Relaxed structures from a DFT study of these cases:
- the reaction O-[C3H9Si]* + Ru(EtCp)2 → O-Ru(EtCp)* + [C3H9Si]EtCp (Ru(EtCp)2 = bis(ethylcyclopentadienyl)ruthenium) at a full inhibitor layer of hexamethyldisilazane (bound by SiMe3(NHSiMe3) + H* → SiC3H9* + SiC3H11N; 0.7 per nm²) on methylated amorphous SiO2 (a model of SiOCH), with 2.8 Si-CH3 and 1.4 OH per nm²
- the reaction O-H* + Ru(EtCp)2 → O-Ru(EtCp)* + EtCpH (Ru(EtCp)2 = bis(ethylcyclopentadienyl)ruthenium) at a full inhibitor layer of hexamethyldisilazane (bound by SiMe3(NHSiMe3) + H* → SiC3H9* + SiC3H11N; 0.7 per nm²) on methylated amorphous SiO2 (a model of SiOCH), with 2.8 Si-CH3 and 1.4 OH per nm²
- bis(ethylcyclopentadienyl)ruthenium adsorbed on a full inhibitor layer of hexamethyldisilazane (bound by SiMe3(NHSiMe3) + H* → SiC3H9* + SiC3H11N; 0.7 per nm²) on methylated amorphous SiO2 (a model of SiOCH), with 2.8 Si-CH3 and 1.4 OH per nm²

They can include metastable forms and reference structures, such as a clean host or a free molecule. Learned potentials proposed many of the starting structures, and made any amorphous part.

A slab (C21H46O56RuSi30), relaxed in r2SCAN+rVV10 with the first 34 atoms held:
154
Lattice="12.0481 0 0 -0.1842 12.0409 0 0 0 30" pbc="T T F"
H 6.495 8.504 6
H 1.397 2.37 6.221
H 5.891 4.253 6.189
H 11.44 11.547 6.236
O 0.269 11.591 6.618
O 0.771 2.226 6.933
O 8.161 3.645 7.092
H 10.633 4.226 7.212
Si 6.606 3.958 7.436
Si 6.571 8.685 7.449
Si 0.771 0.764 7.654
O 7.192 10.182 7.744
H 2.94 4.14 7.884
Si 9.444 3.98 8.027
O 5.941 2.668 8.148
O 7.549 7.546 8.092
O 5.076 8.57 8.086
O 2.237 0.405 8.21
O 6.488 5.182 8.481
O 9.145 0.083 8.704
O 11.695 0.874 8.784
O 9.067 5.368 8.81
O 3.884 10.753 8.875
O 9.703 2.679 8.951
Si 7.654 6.183 8.968
Si 7.948 10.878 9.001
Si 3.326 0.06 9.346
Si 10.2 1.178 9.301
Si 4.285 9.267 9.312
O 8.806 9.659 9.647
O 2.968 8.441 9.835
O 6.863 11.426 10.101
O 5.329 9.28 10.562
O 2.308 11.819 10.685
Si 3.019 4.298 9.331
O 3.022 5.894 9.464
O 4.474 1.163 9.663
Si 5.37 2.513 9.671
O 4.385 3.743 9.991
O 1.804 3.607 10.157
O 7.295 6.471 10.51
Si 2.855 7.022 10.577
O 6.539 2.626 10.812
O 10.328 1.085 10.904
Si 9.199 9.477 11.213
O 1.413 6.786 11.285
O 11.73 3.257 11.55
O 10.678 10.024 11.478
O 4.137 7.032 11.584
Si 1.301 3.317 11.671
O 9.015 7.963 11.718
Si 7.092 11.466 11.716
Si 10.472 2.325 11.935
O 9.046 3.15 11.877
Si 7.667 7.09 11.947
Si 4.97 8.401 11.918
Si 7.582 2.41 12.041
Si 2.001 0.296 12.128
O 7.936 0.844 12.06
O 8.172 10.346 12.097
O 1.97 1.929 12.216
O 0.312 11.835 12.332
O 6.409 7.97 12.52
O 1.689 4.573 12.654
Si 1.16 6.121 12.749
O 5.864 11.27 12.75
Si 11.43 10.606 12.781
O 3.975 9.25 12.866
O 7.979 5.944 13.014
O 11.698 6.13 13.341
O 0.282 9.359 13.276
O 2.732 11.62 13.259
O 10.771 1.809 13.424
O 7.077 2.753 13.543
H 9.233 3.898 13.731
O 1.93 7.171 13.74
Si 3.352 10.283 13.949
O 10.402 11.232 13.882
Si 1.13 8.478 14.34
Si 5.962 11.251 14.416
Si 10.327 0.69 14.511
O 9.188 4.294 14.612
Si 8.492 5.775 14.553
H 7.019 9.105 14.748
H 8.261 10.351 14.717
O 8.775 0.996 14.829
O 6.223 0.73 14.944
Si 7.386 1.861 14.914
Si 11.271 6.495 14.908
O 9.687 6.846 14.892
O 2.262 9.5 14.876
O 4.521 10.719 14.949
C 7.257 10.122 15.064
H 2.187 1.177 15.217
O 0.043 7.859 15.366
H 6.237 5.467 15.479
H 11.549 4.163 15.603
H 1.604 2.777 15.688
H 2.893 5.713 15.708
C 7.122 6.05 15.732
H 6.835 7.104 15.711
O 11.188 0.841 15.84
C 1.839 1.777 16.061
C 11.723 5.136 16.063
H 7.242 10.154 16.156
H 3.843 8.158 16.288
H 0.715 5.218 16.388
C 7.267 2.776 16.499
H 6.377 3.405 16.544
C 3.545 5.955 16.533
H 8.145 3.387 16.693
H 1.074 10.701 16.74
H 2.679 1.868 16.754
H 7.405 5.813 16.758
C 4.063 7.252 16.831
Si 0.386 0.984 16.911
H 11.098 5.194 16.959
H 7.181 2.025 17.288
H 4.996 9.901 17.375
H 3.867 3.979 17.536
C 4.07 5.038 17.493
C 0.656 11.329 17.529
H 11.442 2.993 17.95
H 0.184 7.405 17.855
C 4.917 7.149 17.976
H 11.839 10.814 17.952
H 6.732 8.231 18.098
C 11.814 2.035 18.318
H 1.414 11.411 18.314
C 4.916 5.774 18.38
C 5.132 9.633 18.424
Ru 2.892 6.553 18.538
C 5.742 8.244 18.574
C 0.8 7.158 18.706
H 10.997 1.539 18.847
H 4.149 9.672 18.898
H 5.77 10.39 18.884
H 0.56 2.237 19.04
H 0.488 4.954 18.982
H 5.473 5.364 19.21
H 1.707 9.133 19.226
C 0.965 5.869 19.298
C 1.616 8.077 19.431
H 5.914 8.021 19.632
C 1.883 5.998 20.384
C 2.292 7.368 20.475
H 2.213 5.196 21.027
H 3.691 8.841 21.076
H 4.82 6.58 21.319
C 3.181 7.978 21.514
C 4.202 7.015 22.106
H 2.551 8.377 22.32
H 3.714 6.195 22.636
H 4.853 7.526 22.816

A slab (C21H46O56RuSi30), relaxed in r2SCAN+rVV10 with the first 34 atoms held:
154
Lattice="12.0481 0 0 -0.1842 12.0409 0 0 0 30" pbc="T T F"
H 6.495 8.504 6
H 1.397 2.37 6.221
H 5.891 4.253 6.189
H 11.44 11.547 6.236
O 0.269 11.591 6.618
O 0.771 2.226 6.933
O 8.161 3.645 7.092
H 10.633 4.226 7.212
Si 6.606 3.958 7.436
Si 6.571 8.685 7.449
Si 0.771 0.764 7.654
O 7.192 10.182 7.744
H 2.94 4.14 7.884
Si 9.444 3.98 8.027
O 5.941 2.668 8.148
O 7.549 7.546 8.092
O 5.076 8.57 8.086
O 2.237 0.405 8.21
O 6.488 5.182 8.481
O 9.145 0.083 8.704
O 11.695 0.874 8.784
O 9.067 5.368 8.81
O 3.884 10.753 8.875
O 9.703 2.679 8.951
Si 7.654 6.183 8.968
Si 7.948 10.878 9.001
Si 3.326 0.06 9.346
Si 10.2 1.178 9.301
Si 4.285 9.267 9.312
O 8.806 9.659 9.647
O 2.968 8.441 9.835
O 6.863 11.426 10.101
O 5.329 9.28 10.562
O 2.308 11.819 10.685
Si 3.019 4.298 9.33
O 3.019 5.894 9.466
O 4.473 1.163 9.662
Si 5.369 2.513 9.672
O 4.386 3.744 9.991
O 1.803 3.604 10.151
O 7.3 6.466 10.514
Si 2.852 7.023 10.578
O 6.534 2.62 10.819
O 10.327 1.087 10.903
Si 9.201 9.475 11.211
O 1.41 6.79 11.286
O 11.727 3.265 11.541
O 10.682 10.02 11.469
O 4.135 7.033 11.584
Si 1.298 3.318 11.665
O 9.017 7.962 11.719
Si 7.096 11.464 11.715
Si 10.468 2.335 11.925
O 9.041 3.155 11.866
Si 4.969 8.402 11.918
Si 7.583 2.407 12.043
Si 7.67 7.088 11.951
Si 2.002 0.298 12.129
O 7.941 0.841 12.065
O 8.176 10.345 12.096
O 1.964 1.931 12.211
O 0.313 11.833 12.328
O 6.408 7.967 12.518
O 1.69 4.574 12.646
Si 1.16 6.12 12.749
O 5.869 11.267 12.75
Si 11.432 10.603 12.773
O 3.975 9.252 12.866
O 7.988 5.952 13.028
O 0.279 9.356 13.275
O 2.735 11.626 13.259
O 10.761 1.818 13.412
O 11.701 6.125 13.351
O 7.092 2.744 13.552
H 9.236 3.896 13.748
O 1.931 7.172 13.74
Si 3.352 10.289 13.947
O 10.394 11.23 13.866
Si 1.133 8.48 14.339
Si 5.97 11.24 14.415
Si 10.344 0.692 14.495
O 9.19 4.295 14.627
Si 8.498 5.778 14.568
H 7.043 9.092 14.704
H 8.272 10.352 14.734
O 8.799 0.996 14.861
Si 7.401 1.852 14.924
Si 11.284 6.485 14.922
O 9.7 6.836 14.918
O 2.259 9.507 14.874
O 4.526 10.716 14.948
O 6.247 0.714 14.951
C 7.263 10.102 15.053
O 0.047 7.861 15.367
H 6.238 5.48 15.483
H 11.611 4.154 15.632
C 7.125 6.057 15.744
H 6.842 7.112 15.727
O 11.29 0.86 15.771
H 2.97 6.002 15.772
C 11.769 5.136 16.078
H 7.228 10.1 16.146
H 0.767 5.242 16.378
H 3.979 8.424 16.355
C 7.265 2.772 16.505
H 6.375 3.402 16.537
C 3.612 6.232 16.609
H 8.139 3.385 16.708
H 1.593 11.241 16.748
H 7.4 5.814 16.771
H 10.829 9.979 16.751
C 4.161 7.515 16.908
H 1.972 0.934 17.019
H 11.164 5.188 16.987
Si 11.652 0.277 17.278
H 7.167 2.025 17.297
C 1.447 0.04 17.364
H 5.158 10.145 17.437
C 10.564 10.707 17.524
H 9.481 10.853 17.485
H 3.85 4.257 17.641
C 4.084 5.31 17.592
H 0.222 7.624 17.785
C 4.982 7.399 18.075
H 6.824 8.433 18.221
H 11.615 2.51 18.326
H 10.017 1.763 18.388
H 1.584 11.887 18.39
C 11.088 1.568 18.496
C 4.929 6.03 18.493
C 5.254 9.883 18.492
H 10.804 10.259 18.492
Ru 2.923 6.867 18.586
C 0.817 7.442 18.666
C 5.824 8.481 18.676
H 4.256 9.951 18.929
H 5.893 10.629 18.968
H 0.538 5.253 19.058
H 1.687 9.46 19.09
H 5.449 5.613 19.344
C 0.99 6.193 19.336
C 1.6 8.417 19.356
H 11.272 1.261 19.528
H 5.969 8.27 19.74
C 1.877 6.401 20.436
C 2.26 7.782 20.458
H 3.61 9.314 21.021
H 2.204 5.643 21.131
H 4.764 7.077 21.4
C 3.106 8.463 21.487
C 4.132 7.553 22.151
H 2.448 8.886 22.257
H 3.648 6.762 22.727
H 4.768 8.117 22.835

A slab (C21H46O56RuSi30), relaxed in r2SCAN+rVV10 with the first 34 atoms held:
154
Lattice="12.0481 0 0 -0.1842 12.0409 0 0 0 30" pbc="T T F"
H 6.495 8.504 6
H 1.397 2.37 6.221
H 5.891 4.253 6.189
H 11.44 11.547 6.236
O 0.269 11.591 6.618
O 0.771 2.226 6.933
O 8.161 3.645 7.092
H 10.633 4.226 7.212
Si 6.606 3.958 7.436
Si 6.571 8.685 7.449
Si 0.771 0.764 7.654
O 7.192 10.182 7.744
H 2.94 4.14 7.884
Si 9.444 3.98 8.027
O 5.941 2.668 8.148
O 7.549 7.546 8.092
O 5.076 8.57 8.086
O 2.237 0.405 8.21
O 6.488 5.182 8.481
O 9.145 0.083 8.704
O 11.695 0.874 8.784
O 9.067 5.368 8.81
O 3.884 10.753 8.875
O 9.703 2.679 8.951
Si 7.654 6.183 8.968
Si 7.948 10.878 9.001
Si 3.326 0.06 9.346
Si 10.2 1.178 9.301
Si 4.285 9.267 9.312
O 8.806 9.659 9.647
O 2.968 8.441 9.835
O 6.863 11.426 10.101
O 5.329 9.28 10.562
O 2.308 11.819 10.685
Si 3.017 4.299 9.332
O 3.018 5.894 9.467
O 4.474 1.163 9.663
Si 5.37 2.514 9.671
O 4.385 3.743 9.991
O 1.802 3.607 10.157
O 7.294 6.472 10.51
Si 2.854 7.023 10.58
O 6.539 2.627 10.812
O 10.328 1.086 10.904
Si 9.201 9.477 11.212
O 1.414 6.79 11.293
O 10.681 10.021 11.474
O 11.73 3.256 11.552
O 4.138 7.033 11.585
Si 1.3 3.317 11.672
O 9.015 7.962 11.718
Si 7.094 11.465 11.716
Si 10.472 2.324 11.938
O 9.047 3.149 11.878
Si 7.666 7.091 11.948
Si 4.97 8.403 11.918
Si 7.582 2.41 12.041
Si 2.001 0.297 12.128
O 7.936 0.845 12.059
O 8.176 10.348 12.096
O 1.971 1.93 12.214
O 0.311 11.836 12.329
O 6.409 7.973 12.52
O 1.688 4.573 12.655
Si 1.161 6.121 12.755
Si 11.433 10.604 12.777
O 5.867 11.268 12.75
O 3.973 9.252 12.864
O 7.976 5.945 13.014
O 11.698 6.131 13.347
O 0.291 9.36 13.27
O 2.731 11.621 13.259
O 10.771 1.805 13.426
O 7.079 2.752 13.544
H 9.226 3.902 13.73
O 1.93 7.169 13.749
Si 3.352 10.284 13.948
O 10.401 11.228 13.876
Si 1.131 8.481 14.342
Si 5.965 11.251 14.417
Si 10.328 0.683 14.511
O 9.186 4.299 14.611
Si 8.489 5.779 14.554
H 8.263 10.346 14.711
O 8.775 0.991 14.827
H 7.016 9.104 14.768
O 6.224 0.73 14.942
Si 7.388 1.859 14.914
Si 11.267 6.504 14.911
O 9.683 6.852 14.89
O 2.263 9.503 14.877
O 4.522 10.721 14.948
C 7.26 10.125 15.067
H 2.232 1.214 15.205
O 0.037 7.87 15.365
H 1.484 2.791 15.476
H 6.234 5.467 15.477
H 11.496 4.179 15.644
C 7.117 6.054 15.73
H 6.825 7.106 15.705
O 11.188 0.824 15.841
H 2.92 5.69 15.777
C 1.803 1.869 15.967
C 11.716 5.154 16.078
H 7.254 10.172 16.16
H 3.844 8.162 16.29
H 0.72 5.209 16.367
C 7.27 2.777 16.497
H 6.379 3.406 16.537
C 3.576 5.961 16.591
H 2.61 2.124 16.66
H 8.146 3.389 16.692
H 1.169 10.783 16.731
H 7.396 5.821 16.758
Si 0.407 1.038 16.877
C 4.08 7.272 16.854
H 11.124 5.252 16.992
H 7.181 2.028 17.288
H 4.955 9.954 17.358
C 0.757 11.417 17.518
C 4.113 5.077 17.577
H 3.914 4.018 17.658
H 0.23 7.433 17.838
H 11.43 3.034 17.917
C 4.936 7.211 18.002
H -0.076 10.884 17.983
H 6.733 8.328 18.084
C 11.83 2.087 18.282
H 1.537 11.544 18.275
C 4.95 5.847 18.444
C 5.112 9.707 18.409
Ru 2.919 6.603 18.573
C 5.749 8.331 18.572
C 0.827 7.2 18.706
H 11.033 1.573 18.825
H 5.744 10.482 18.846
H 4.137 9.736 18.899
H 0.581 2.311 18.994
H 0.53 4.994 18.998
H 1.728 9.184 19.209
H 5.505 5.468 19.291
C 0.991 5.918 19.315
C 1.632 8.131 19.43
H 5.939 8.128 19.631
C 1.896 6.064 20.413
C 2.298 7.439 20.493
H 2.229 5.268 21.062
H 3.67 8.936 21.097
H 4.846 6.711 21.362
C 3.17 8.067 21.535
C 4.204 7.126 22.14
H 2.529 8.459 22.335
H 3.727 6.291 22.658
H 4.829 7.648 22.865

A slab (C7H28O56Si30), relaxed in r2SCAN+rVV10 with the first 34 atoms held:
121
Lattice="12.0481 0 0 -0.1842 12.0409 0 0 0 27.5" pbc="T T F"
H 6.495 8.504 6
H 1.397 2.37 6.221
H 5.891 4.253 6.189
H 11.44 11.547 6.235
O 0.269 11.591 6.618
O 0.771 2.226 6.933
O 8.161 3.645 7.092
H 10.633 4.226 7.212
Si 6.606 3.958 7.436
Si 6.571 8.685 7.449
Si 0.771 0.764 7.654
O 7.192 10.182 7.743
H 2.94 4.14 7.884
Si 9.444 3.98 8.027
O 5.941 2.668 8.148
O 7.549 7.546 8.092
O 5.076 8.57 8.086
O 2.237 0.405 8.21
O 6.488 5.182 8.481
O 9.145 0.083 8.704
O 11.695 0.874 8.784
O 9.067 5.368 8.81
O 3.884 10.753 8.875
O 9.703 2.679 8.951
Si 7.654 6.183 8.968
Si 7.948 10.878 9
Si 3.326 0.06 9.347
Si 10.2 1.178 9.301
Si 4.285 9.267 9.312
O 8.806 9.659 9.647
O 2.968 8.441 9.835
O 6.863 11.426 10.101
O 5.329 9.28 10.562
O 2.308 11.819 10.685
Si 3.017 4.3 9.331
O 3.017 5.895 9.469
O 4.474 1.163 9.662
Si 5.367 2.514 9.67
O 4.384 3.744 9.99
O 1.802 3.602 10.15
O 7.306 6.461 10.518
Si 2.849 7.024 10.582
O 6.534 2.626 10.815
O 10.326 1.088 10.902
Si 9.204 9.479 11.211
O 1.406 6.792 11.29
O 11.725 3.268 11.534
O 10.686 10.018 11.472
O 4.132 7.036 11.588
Si 1.296 3.318 11.665
O 9.019 7.966 11.72
Si 7.096 11.467 11.714
Si 10.467 2.338 11.922
O 9.039 3.16 11.863
Si 4.967 8.405 11.919
Si 7.582 2.41 12.038
Si 7.673 7.092 11.953
Si 2.002 0.296 12.131
O 7.941 0.846 12.059
O 8.179 10.35 12.096
O 1.962 1.93 12.211
O 0.313 11.829 12.326
O 6.408 7.967 12.517
O 1.687 4.575 12.645
O 5.868 11.272 12.747
Si 1.159 6.122 12.754
Si 11.433 10.602 12.778
O 3.978 9.256 12.87
O 7.998 5.968 13.042
O 0.274 9.354 13.29
O 2.732 11.621 13.262
O 10.762 1.822 13.408
O 11.7 6.128 13.362
O 7.089 2.75 13.546
H 9.209 3.896 13.743
O 1.934 7.172 13.742
O 10.395 11.234 13.868
Si 3.353 10.287 13.958
Si 1.137 8.479 14.348
Si 5.965 11.247 14.412
Si 10.341 0.697 14.491
O 9.174 4.287 14.626
Si 8.504 5.779 14.58
H 7.046 9.104 14.697
H 8.271 10.366 14.735
O 8.792 0.996 14.843
O 6.239 0.724 14.941
Si 7.398 1.855 14.914
Si 11.303 6.482 14.941
O 2.265 9.502 14.884
O 9.713 6.816 14.959
C 7.261 10.114 15.049
O 4.527 10.725 14.952
O 0.065 7.854 15.389
H 6.236 5.48 15.454
C 7.113 6.059 15.745
H 6.838 7.115 15.732
O 11.273 0.878 15.774
H 11.418 4.168 15.77
H 0.873 5.059 16.08
C 11.831 5.129 16.071
H 7.22 10.109 16.141
C 7.268 2.768 16.499
H 6.371 3.386 16.533
H 8.137 3.387 16.701
H 1.549 11.338 16.736
H 7.379 5.8 16.77
H 10.825 9.979 16.795
H 11.509 5.343 17.093
H 1.907 0.997 17.176
Si 11.591 0.301 17.293
H 7.177 2.018 17.289
C 1.38 0.072 17.421
H 9.421 10.867 17.393
C 10.499 10.732 17.517
H 11.483 2.543 18.32
H 9.907 1.751 18.373
H 1.491 11.819 18.431
C 10.981 1.588 18.492
H 10.665 10.323 18.517
H 11.162 1.296 19.529

A slab (C7H28O56Si30), relaxed in r2SCAN+rVV10 with the first 34 atoms held:
121
Lattice="12.0481 0 0 -0.1842 12.0409 0 0 0 27.5" pbc="T T F"
H 6.495 8.504 6
H 1.397 2.37 6.221
H 5.891 4.253 6.189
H 11.44 11.547 6.235
O 0.269 11.591 6.618
O 0.771 2.226 6.933
O 8.161 3.645 7.092
H 10.633 4.226 7.212
Si 6.606 3.958 7.436
Si 6.571 8.685 7.449
Si 0.771 0.764 7.654
O 7.192 10.182 7.743
H 2.94 4.14 7.884
Si 9.444 3.98 8.027
O 5.941 2.668 8.148
O 7.549 7.546 8.092
O 5.076 8.57 8.086
O 2.237 0.405 8.21
O 6.488 5.182 8.481
O 9.145 0.083 8.704
O 11.695 0.874 8.784
O 9.067 5.368 8.81
O 3.884 10.753 8.875
O 9.703 2.679 8.951
Si 7.654 6.183 8.968
Si 7.948 10.878 9
Si 3.326 0.06 9.347
Si 10.2 1.178 9.301
Si 4.285 9.267 9.312
O 8.806 9.659 9.647
O 2.968 8.441 9.835
O 6.863 11.426 10.101
O 5.329 9.28 10.562
O 2.308 11.819 10.685
Si 3.016 4.299 9.331
O 3.014 5.894 9.467
O 4.473 1.164 9.663
Si 5.368 2.515 9.67
O 4.384 3.745 9.99
O 1.803 3.604 10.156
O 7.304 6.466 10.514
Si 2.85 7.023 10.579
O 6.539 2.631 10.809
O 10.325 1.086 10.904
Si 9.201 9.484 11.213
O 1.409 6.788 11.29
O 11.729 3.256 11.546
O 10.678 10.035 11.479
O 4.136 7.031 11.582
Si 1.299 3.315 11.67
O 9.02 7.969 11.719
Si 7.091 11.468 11.715
Si 10.471 2.325 11.936
O 9.045 3.151 11.882
Si 7.675 7.093 11.949
Si 4.97 8.4 11.916
Si 7.579 2.412 12.038
Si 2.006 0.296 12.13
O 7.932 0.848 12.057
O 8.173 10.35 12.098
O 1.973 1.93 12.216
O 0.316 11.838 12.336
O 6.41 7.965 12.517
O 1.681 4.573 12.653
O 5.862 11.271 12.746
Si 1.155 6.121 12.754
Si 11.434 10.61 12.784
O 3.979 9.247 12.867
O 8 5.96 13.028
O 0.282 9.358 13.273
O 2.738 11.615 13.256
O 10.775 1.81 13.424
O 11.693 6.133 13.355
O 7.068 2.758 13.539
H 9.213 3.89 13.735
O 1.928 7.169 13.744
O 10.41 11.237 13.889
Si 3.357 10.279 13.953
Si 1.133 8.481 14.339
Si 5.962 11.25 14.413
Si 10.323 0.695 14.512
O 9.18 4.285 14.617
Si 8.498 5.771 14.568
H 7.074 9.121 14.668
O 8.766 0.997 14.808
H 8.274 10.401 14.758
O 6.217 0.73 14.938
Si 7.379 1.859 14.905
Si 11.29 6.499 14.93
O 9.698 6.819 14.949
O 2.265 9.499 14.876
C 7.265 10.125 15.05
O 4.526 10.717 14.951
H 2.2 1.065 15.227
H 6.239 5.422 15.435
O 0.052 7.869 15.375
H 1.541 2.673 15.536
C 7.093 6.04 15.718
H 6.781 7.085 15.664
H 11.4 4.196 15.774
O 11.152 0.861 15.858
C 1.819 1.727 16.008
H 0.86 5.086 16.083
C 11.818 5.157 16.071
H 7.205 10.095 16.141
C 7.262 2.76 16.498
H 6.331 3.322 16.573
H 2.648 1.925 16.693
H 8.101 3.426 16.674
H 0.967 10.659 16.684
H 7.354 5.824 16.754
Si 0.378 0.962 16.904
H 11.495 5.379 17.091
H 7.25 1.999 17.282
C 0.602 11.29 17.496
H 11.775 10.806 17.934
H 11.573 3.015 18
C 11.869 2.019 18.331
H 1.384 11.321 18.258
H 11.015 1.565 18.839
H 0.622 2.134 19.066

A slab (C21H46O56RuSi30), relaxed in r2SCAN+rVV10 with the first 34 atoms held:
154
Lattice="12.0481 0 0 -0.1842 12.0409 0 0 0 30" pbc="T T F"
H 6.495 8.504 6
H 1.397 2.37 6.221
H 5.891 4.253 6.189
H 11.44 11.547 6.235
O 0.269 11.591 6.618
O 0.771 2.226 6.933
O 8.161 3.645 7.092
H 10.633 4.226 7.212
Si 6.606 3.958 7.436
Si 6.571 8.685 7.449
Si 0.771 0.764 7.654
O 7.192 10.182 7.744
H 2.94 4.14 7.884
Si 9.444 3.98 8.027
O 5.941 2.668 8.148
O 7.549 7.546 8.092
O 5.076 8.57 8.086
O 2.237 0.405 8.21
O 6.488 5.182 8.481
O 9.145 0.083 8.704
O 11.695 0.874 8.784
O 9.067 5.368 8.81
O 3.884 10.753 8.875
O 9.703 2.679 8.951
Si 7.654 6.183 8.968
Si 7.948 10.878 9.001
Si 3.326 0.06 9.346
Si 10.2 1.178 9.301
Si 4.285 9.267 9.312
O 8.806 9.659 9.647
O 2.968 8.441 9.835
O 6.863 11.426 10.101
O 5.329 9.28 10.562
O 2.308 11.819 10.685
Si 3.028 4.289 9.321
O 3.052 5.886 9.45
O 4.473 1.161 9.663
Si 5.364 2.512 9.658
O 4.387 3.74 9.996
O 1.816 3.559 10.113
O 7.33 6.364 10.56
Si 2.858 7.014 10.555
O 6.553 2.645 10.755
O 10.364 1.104 10.902
O 1.398 6.755 11.215
Si 9.171 9.462 11.214
O 11.76 3.29 11.534
O 10.653 9.977 11.525
Si 1.328 3.292 11.635
O 4.117 7.044 11.592
O 8.993 7.934 11.64
O 9.071 3.204 11.726
Si 7.098 11.505 11.722
Si 10.475 2.387 11.894
Si 7.635 2.468 11.942
Si 4.981 8.397 11.916
O 7.96 0.89 12.001
Si 7.692 7.03 11.999
Si 1.961 0.263 12.119
O 8.146 10.349 12.099
O 1.945 1.894 12.21
O 0.279 11.783 12.309
O 6.411 7.941 12.5
O 1.797 4.547 12.581
Si 1.196 6.069 12.672
Si 11.398 10.579 12.82
O 5.885 11.374 12.798
O 4.045 9.266 12.913
O 11.747 5.979 13.281
O 8.054 6.098 13.264
O 2.653 11.558 13.254
O 10.732 1.875 13.398
O 7.125 2.865 13.426
O 0.201 9.336 13.411
O 1.935 7.153 13.646
H 10.099 8.303 13.916
O 10.384 11.271 13.892
H 8.51 9.031 14.008
Si 3.315 10.26 13.966
H 3.986 2.755 14.3
Si 10.269 0.739 14.446
H 5.535 4.972 14.4
Si 1.101 8.374 14.36
C 9.195 8.369 14.52
Si 5.857 11.459 14.462
H 5.138 7.624 14.637
O 8.689 0.965 14.689
Si 7.405 1.978 14.783
Si 8.545 6.657 14.781
O 6.123 0.978 14.916
Si 11.504 6.077 14.924
O 2.26 9.401 14.878
H 2.395 2.968 15.028
O 4.42 10.872 14.959
C 4.909 5.446 15.143
H 8.114 10.627 15.058
C 3.405 2.603 15.211
O 9.939 5.848 15.192
C 4.694 6.87 15.264
H 3.36 1.528 15.392
O 0.086 7.576 15.36
H 6.859 9.423 15.418
C 7.094 10.488 15.391
H 0.046 3.781 15.538
H 9.463 8.82 15.477
H 1.458 4.851 15.657
O 11.091 0.976 15.803
C 0.385 4.777 15.834
O 7.487 6.498 15.924
C 7.668 3.068 16.216
H 8.672 3.5 16.161
C 4.205 4.79 16.18
H 6.976 3.908 16.271
C 4.06 3.314 16.398
C 3.859 7.098 16.378
H 7.019 10.871 16.412
H 5.036 2.861 16.578
H 11.226 10.03 16.559
H 0.812 10.697 16.56
H 3.504 8.056 16.724
H 0.215 4.887 16.908
C 3.593 5.822 16.972
H 7.595 2.482 17.135
Ru 5.74 6.206 17.057
C -0.134 10.679 17.107
Si 11.411 0.355 17.298
H 3.469 3.155 17.305
H 1.506 1.551 17.45
H 5.177 9.623 17.573
H 7.659 9.189 17.696
H 2.983 5.646 17.847
H 8.881 11.762 17.759
H 8.626 6.664 17.885
C 0.613 1.492 18.076
H 0.055 10.213 18.077
H 0.213 2.503 18.183
C 9.82 0.324 18.272
H 9.417 1.331 18.398
H 7.569 4.285 18.462
C 7.005 8.986 18.55
C 5.749 9.842 18.477
H 5.999 10.905 18.462
C 7.125 5.26 18.587
C 6.767 7.516 18.615
C 7.917 6.536 18.703
H 0.916 1.14 19.065
C 5.824 5.465 19.081
C 5.595 6.882 19.094
H 5.103 9.675 19.341
H 9.784 11.935 19.266
H 5.111 4.706 19.37
H 4.677 7.367 19.393
H 7.589 9.268 19.438
H 8.462 6.619 19.659
